Relaxed structures: Fm-3m Ir(111) on I4/mcm W5Si3(110)

5 cells of Ir(111) on 1 of W5Si3(110), with [1-21] along [001]; the film is strained by +4.9% and +0.1% in the plane and −1.1% along its normal. The learned potential PET-MAD placed the film on the substrate, for up to three pairs of terminations. DFT then relaxed up to 6 Å on each side of the interface, with the rest of the substrate held and the rest of the film rigid, and the same atoms of each slab alone.

The interface (30 Ir, 12 Si and 20 W atoms), relaxed in r2SCAN+rVV10:
62
Lattice="4.9253 0 0 2.4627 6.785 0 0 0 38.4" pbc="T T F"
Si 1.227 0.006 6.551
Si 3.688 0.001 6.556
W 4.926 2.028 7.663
Si 2.46 3.393 7.651
W 4.921 4.762 7.664
W 2.463 1.05 8.609
W 2.463 5.735 8.609
Si 4.926 1.096 9.994
W 3.695 3.393 10.039
W 6.156 3.393 10.04
Si 4.929 5.688 9.994
W 2.463 0.999 11.361
W 2.466 5.784 11.361
Si 2.463 3.393 12.279
W 4.925 2.029 12.391
W 4.925 4.756 12.391
Si 1.231 0 13.395
Si 3.694 0 13.395
W 2.473 2.021 14.405
W 2.466 4.765 14.405
Si 4.949 3.393 14.477
W 4.937 1.037 15.434
W 4.937 5.751 15.434
W 3.699 3.39 16.74
Si 2.469 5.732 16.747
Si 2.458 1.054 16.75
W 6.137 3.396 16.755
W 4.957 0.86 18.452
W 4.96 5.927 18.457
W 2.483 2.06 18.961
W 2.475 4.731 18.959
Si 4.903 3.394 19.103
Ir 3.385 0.589 20.861
Ir 3.386 6.194 20.862
Ir 0.781 2.027 20.966
Ir 5.706 4.756 20.97
Ir 3.311 3.395 21.061
Ir 4.942 0.674 23.163
Ir 2.459 2.026 23.188
Ir 4.958 3.392 23.187
Ir 2.458 4.763 23.189
Ir 4.939 6.113 23.163
Ir 4.095 2.036 25.348
Ir 1.648 3.394 25.349
Ir 4.094 4.753 25.347
Ir 1.635 0.672 25.351
Ir 6.562 6.113 25.353
Ir 3.262 0.681 27.541
Ir 0.8 2.038 27.541
Ir 3.262 3.395 27.541
Ir 5.725 4.752 27.541
Ir 3.262 6.109 27.541
Ir 4.887 0.681 29.72
Ir 2.424 2.038 29.72
Ir 4.887 3.395 29.72
Ir 2.424 4.752 29.72
Ir 4.887 6.109 29.72
Ir 1.579 0.679 31.843
Ir 4.041 2.036 31.843
Ir 1.579 3.393 31.843
Ir 4.041 4.75 31.843
Ir 6.504 6.107 31.843

The strained slab of Fm-3m Ir(111) alone (30 Ir atoms), relaxed in r2SCAN+rVV10:
30
Lattice="4.9253 0 0 2.4627 6.785 0 0 0 24" pbc="T T F"
Ir 3.345 0.682 6.606
Ir 0.882 2.039 6.606
Ir 3.345 3.396 6.606
Ir 5.808 4.753 6.606
Ir 3.345 6.11 6.606
Ir 4.961 0.68 8.736
Ir 2.498 2.037 8.736
Ir 4.961 3.394 8.736
Ir 2.498 4.751 8.736
Ir 4.961 6.108 8.736
Ir 1.661 0.682 10.907
Ir 4.124 2.039 10.907
Ir 1.661 3.396 10.907
Ir 4.124 4.753 10.907
Ir 6.587 6.11 10.907
Ir 3.292 0.684 13.107
Ir 0.829 2.041 13.107
Ir 3.292 3.398 13.107
Ir 5.754 4.755 13.107
Ir 3.292 6.112 13.107
Ir 4.916 0.683 15.286
Ir 2.454 2.04 15.286
Ir 4.916 3.397 15.286
Ir 2.454 4.754 15.286
Ir 4.916 6.111 15.286
Ir 1.608 0.681 17.408
Ir 4.07 2.038 17.408
Ir 1.608 3.395 17.408
Ir 4.07 4.752 17.408
Ir 6.533 6.109 17.408

The interface (30 Ir, 12 Si and 20 W atoms), relaxed in r2SCAN+rVV10:
62
Lattice="4.9253 0 0 2.4627 6.785 0 0 0 40.32" pbc="T T F"
Si 1.232 0.001 7.318
Si 2.467 3.392 8.264
W 4.955 2.014 8.373
W 4.89 4.77 8.374
W 2.559 1.022 9.256
W 2.37 5.763 9.257
Si 4.945 1.097 10.668
W 1.239 3.382 10.679
W 3.691 3.404 10.683
Si 4.91 5.69 10.667
W 2.462 1.002 12.009
W 2.466 5.783 12.009
Si 2.463 3.393 12.93
W 4.925 2.029 13.042
W 4.925 4.756 13.042
Si 1.231 0 14.046
Si 3.694 0 14.046
W 2.463 2.029 15.05
W 2.463 4.756 15.05
Si 4.927 3.382 15.173
W 4.925 0.99 16.075
W 4.927 5.771 16.058
Si 2.464 1.081 17.41
Si 2.435 5.672 17.45
W 1.23 3.384 17.466
W 3.705 3.381 17.458
W 4.858 5.695 18.75
W 4.97 1.05 18.804
W 2.491 2.062 19.712
W 2.509 4.763 19.821
Si 4.997 3.363 19.982
Si 6.002 6.76 20.687
Ir 1.245 0.083 21.12
Ir 1.675 2.914 22.005
Ir 4.154 4.327 22.041
Ir 4.18 1.667 22.132
Ir 6.705 5.46 22.362
Ir 3.32 0.251 24.316
Ir 0.879 1.59 24.298
Ir 3.32 2.95 24.288
Ir 3.413 5.704 24.343
Ir 5.712 4.292 24.388
Ir 4.957 0.24 26.491
Ir 2.501 1.61 26.494
Ir 4.926 2.929 26.502
Ir 2.488 4.316 26.488
Ir 4.965 5.679 26.52
Ir 1.653 0.238 28.69
Ir 4.116 1.595 28.69
Ir 1.653 2.952 28.69
Ir 4.116 4.309 28.69
Ir 6.579 5.666 28.69
Ir 3.278 0.238 30.869
Ir 0.815 1.595 30.869
Ir 3.278 2.952 30.869
Ir 5.74 4.309 30.869
Ir 3.278 5.666 30.869
Ir 4.895 0.236 32.992
Ir 2.432 1.593 32.992
Ir 4.895 2.95 32.992
Ir 2.432 4.307 32.992
Ir 4.895 5.664 32.992

The interface (30 Ir, 12 Si and 20 W atoms), relaxed in r2SCAN+rVV10:
62
Lattice="4.9253 0 0 2.4627 6.785 0 0 0 38.4" pbc="T T F"
Si 2.461 3.393 6.727
W 4.928 2.128 6.97
W 4.926 4.659 6.97
W 2.466 1.084 7.808
W 2.466 5.706 7.805
Si 4.925 1.072 9.188
W 1.244 3.391 9.174
W 3.686 3.394 9.172
Si 4.929 5.714 9.185
W 2.465 1.014 10.507
W 2.465 5.771 10.507
W 4.926 2.033 11.547
Si 2.462 3.392 11.452
W 4.926 4.754 11.546
Si 1.231 0 12.551
Si 3.694 0 12.551
W 2.463 2.029 13.555
W 2.463 4.756 13.555
Si 4.925 3.393 13.667
W 4.927 1.013 14.552
W 4.927 5.773 14.554
Si 2.463 5.686 15.948
Si 2.466 1.1 15.951
W 1.232 3.391 15.967
W 3.694 3.395 15.974
W 4.929 1.078 17.279
W 4.925 5.705 17.284
W 2.449 2.091 18.366
Si 4.922 3.398 18.446
W 2.445 4.703 18.36
Si 3.688 0.025 19.16
Si 3.688 6.762 19.162
Ir 4.876 2.047 20.494
Ir 4.882 4.741 20.532
Ir 2.398 3.394 20.687
Ir 2.41 0.781 20.943
Ir 2.407 6.004 20.943
Ir 3.994 3.388 22.922
Ir 1.474 2.071 23.024
Ir 6.394 4.706 23.021
Ir 4.029 0.645 23.059
Ir 4.031 6.134 23.054
Ir 0.695 0.678 25.192
Ir 3.142 2.046 25.154
Ir 5.575 3.39 25.189
Ir 3.14 4.73 25.152
Ir 5.617 6.101 25.191
Ir 2.314 0.676 27.37
Ir 4.776 2.033 27.37
Ir 2.314 3.39 27.37
Ir 4.776 4.747 27.37
Ir 2.314 6.104 27.37
Ir 3.938 0.676 29.549
Ir 1.476 2.033 29.549
Ir 3.938 3.39 29.549
Ir 6.401 4.747 29.549
Ir 3.938 6.104 29.549
Ir 0.63 0.674 31.671
Ir 3.092 2.031 31.671
Ir 5.555 3.388 31.671
Ir 3.092 4.745 31.671
Ir 5.555 6.102 31.671

The slab of I4/mcm W5Si3(110) alone (12 Si and 20 W atoms), relaxed in r2SCAN+rVV10:
32
Lattice="4.9253 0 0 2.4627 6.785 0 0 0 25.92" pbc="T T F"
Si 2.461 3.393 6.628
W 4.928 2.128 6.871
W 4.926 4.659 6.87
W 2.466 1.084 7.709
W 2.466 5.706 7.706
Si 4.925 1.072 9.089
W 1.244 3.391 9.074
W 3.686 3.394 9.072
Si 4.929 5.714 9.086
W 2.465 1.014 10.408
W 2.465 5.771 10.408
W 4.926 2.033 11.448
Si 2.462 3.392 11.353
W 4.926 4.754 11.447
Si 1.231 0 12.452
Si 3.694 0 12.452
W 2.463 2.029 13.456
W 2.463 4.756 13.456
Si 4.925 3.393 13.568
W 4.927 1 14.483
W 4.923 5.784 14.483
Si 2.464 1.108 15.835
W 3.703 3.395 15.843
W 6.148 3.39 15.843
Si 2.462 5.677 15.835
W 4.923 1.047 17.191
W 4.928 5.738 17.191
W 2.471 2.035 18.154
W 2.454 4.749 18.154
Si 4.925 3.392 18.266
Si 3.694 0 19.231
Si 3.694 6.784 19.225
